Relaxed surfaces of Ba2Ge2BN (P21/m)

Miller indices refer to the conventional cell with roughly a = 4.3 Å, b = 5.0 Å, c = 54.8 Å, beta = 90.8°. A slab's termination, or an adsorbate's site, needn't be the most stable one. Unless it was free, the lattice is the bulk crystal's, which may come from another functional.

A (11-3) slab (32 B, 64 Ba, 64 Ge and 32 N atoms), relaxed in r2SCAN+rVV10 with the first 81 atoms held:
192
Lattice="6.6156 0 0 -1.3943 55.4655 0 0 0 29.6381" pbc="T T F"
Ge 0.037 13.053 12.102
B 1.41 2.896 12.213
Ba 3.345 12.177 12.251
B -1.304 55.125 12.378
Ba -0.884 39.854 12.524
Ge 1.013 49.564 12.535
N 0.11 55.218 12.636
N 4.25 2.989 12.748
Ba 0.039 9.526 12.699
Ge 1.936 19.225 12.712
Ge 2.424 38.982 12.672
Ba 4.321 48.681 12.685
Ge 3.347 8.643 12.849
Ba 5.244 18.353 12.86
B 5.664 3.082 13.007
Ba 1.015 46.03 13.133
B 2.95 55.311 13.172
Ba 1.936 15.702 13.311
Ge 3.834 25.399 13.322
Ge 4.323 45.154 13.282
N 4.366 55.317 13.45
N 1.892 3.164 13.546
Ge 5.244 14.834 13.459
Ba 0.526 24.528 13.47
Ba 2.917 52.237 13.733
B 3.31 3.202 13.818
Ba 3.834 21.877 13.92
Ge 5.732 31.574 13.932
Ge -0.395 51.355 13.888
B 0.587 55.398 13.984
Ge 0.526 21.007 14.068
Ba 2.425 30.703 14.08
N 2.009 55.432 14.259
N 6.149 3.324 14.35
Ba 5.733 28.052 14.53
Ge 1.015 37.749 14.541
B 0.955 3.358 14.626
Ge 1.936 7.4 14.722
Ge 2.425 27.181 14.678
Ba 4.323 36.878 14.689
B 6.241 0.089 14.791
Ba 5.24 6.518 14.876
N 1.044 0.126 15.063
Ba 1.015 34.227 15.14
N 3.792 3.439 15.16
Ge 2.913 43.921 15.151
Ge 3.834 13.602 15.327
Ge 4.323 33.356 15.288
Ba -0.394 43.053 15.299
B 5.207 3.444 15.438
Ba 0.527 12.725 15.476
B 3.887 0.208 15.603
Ba 2.914 40.403 15.749
Ge 4.81 50.113 15.76
N 5.302 0.301 15.861
Ba 3.836 10.075 15.925
Ge 5.733 19.774 15.937
Ge -0.394 39.53 15.898
Ba 1.502 49.229 15.91
N 1.431 3.538 15.973
Ge 0.529 9.191 16.075
Ba 2.425 18.901 16.086
B 2.846 3.631 16.232
B 1.526 0.394 16.397
Ba 4.812 46.579 16.359
Ba 5.733 16.251 16.536
Ge 1.016 25.948 16.547
Ge 1.504 45.702 16.507
N 2.941 0.4 16.675
Ge 2.425 15.382 16.684
Ba 4.323 25.077 16.695
N 5.689 3.713 16.771
B 0.492 3.75 17.044
Ba 0.098 52.786 16.958
Ba 1.016 22.426 17.146
Ge 3.402 51.904 17.113
B 5.778 0.481 17.209
Ge 2.914 32.123 17.157
Ge 4.324 21.555 17.294
Ba -0.394 31.252 17.305
N 0.584 0.515 17.485
Ba 3.232 5.29 6.878
N 5.151 4.38 8.165
Ge 0.639 6.648 8.289
B 6.434 4.642 8.63
N 2.826 3.69 8.736
Ba 5.246 42.004 8.747
N -1.229 53.597 8.835
Ba 6.217 11.734 8.873
B 4.234 3.673 9.02
Ge 1.91 42.812 8.972
B 4.083 53.573 8.959
Ge 2.84 12.503 9.085
Ba 1.946 39.301 9.173
Ba 0.493 48.068 9.225
Ba 2.852 8.999 9.362
Ba 1.491 17.874 9.472
Ge 3.588 48.985 9.458
N 0.463 3.74 9.631
Ge 5.211 38.584 9.631
B 1.892 3.417 9.739
Ge 4.716 18.685 9.698
N 2.938 53.746 9.677
Ge 6.106 8.152 9.79
Ba 3.77 45.547 9.81
Ba 4.746 15.209 9.982
Ba 3.387 24.046 10.08
Ge 0.504 44.6 10.093
B 1.721 52.941 10.084
B -0.74 54.126 10.085
Ge 1.438 14.28 10.244
N 4.727 3.141 10.315
Ge -0.002 24.854 10.307
B 6.132 3.211 10.582
Ba 0.023 21.38 10.591
Ba -1.029 51.344 10.574
N 0.618 53.867 10.559
Ba 5.3 30.195 10.683
Ge 2.228 50.883 10.652
Ge 3.327 20.458 10.859
Ge 1.913 31.012 10.918
B 3.446 54.506 10.856
N 2.342 2.975 11.11
N 4.876 54.691 11.059
Ba 1.926 27.546 11.199
Ba 0.523 36.314 11.307
Ge 3.823 37.26 11.304
B 3.775 2.988 11.364
Ge 4.72 6.903 11.504
Ge 5.228 26.629 11.469
Ba 1.502 5.875 11.606
B 1.052 54.684 11.669
Ba 3.83 33.684 11.788
N -0.002 2.929 11.943
Ge -0.899 43.413 11.916
N 2.486 54.866 11.881
Ge 0.51 32.786 12.079
Ba 2.439 42.438 12.138
N 3.319 3.881 17.581
Ba 2.908 28.673 17.657
B 4.747 3.963 17.824
Ge 4.82 38.32 17.76
Ge 5.611 8.012 17.87
Ge -0.381 27.712 17.92
Ba 1.467 37.306 17.868
B 3.426 0.196 18.033
N 4.827 0.337 18.285
N 0.952 4.259 18.317
Ba 2.299 7.089 18.268
Ba 4.77 34.844 18.294
Ge 0.097 44.507 18.372
Ge 1.032 14.157 18.539
Ge 1.501 33.857 18.523
B 2.353 4.198 18.662
Ba 3.397 43.604 18.652
Ba 4.334 13.25 18.815
Ge 2.035 50.634 18.835
B 1.039 0.022 18.851
N 1.07 55.138 18.974
N 5.269 4.48 19.108
B 0.017 5.055 19.126
Ge 4.377 9.798 19.101
Ge 2.931 20.328 19.149
Ge 3.383 40.002 19.106
Ba 0.091 40.949 19.11
Ba 0.933 10.641 19.319
Ba 5.29 49.822 19.278
Ba -0.38 19.404 19.417
Ge 5.299 46.294 19.525
B 3.926 55.239 19.568
Ge -0.358 15.935 19.699
Ge 4.81 26.515 19.738
Ba 1.924 47.073 19.739
B 4.121 4.68 19.81
N 2.827 4.686 19.935
Ba 2.87 16.739 19.926
N -1.286 55.224 19.859
Ba 1.521 25.595 20.014
B 1.724 54.226 19.951
Ge 1.542 22.107 20.306
Ge 0.075 32.689 20.349
Ge 0.902 52.201 20.299
N 3.015 54.485 20.397
Ba 4.77 22.908 20.53
Ba 3.406 31.778 20.634
Ge 2.004 38.652 20.746
Ge 3.428 28.322 20.839
Ba 0.046 29.101 21.109
Ba 5.275 37.973 21.239
Ge 5.325 34.504 21.453
Ba 1.974 35.292 21.692
Ba 4.942 53.619 21.702
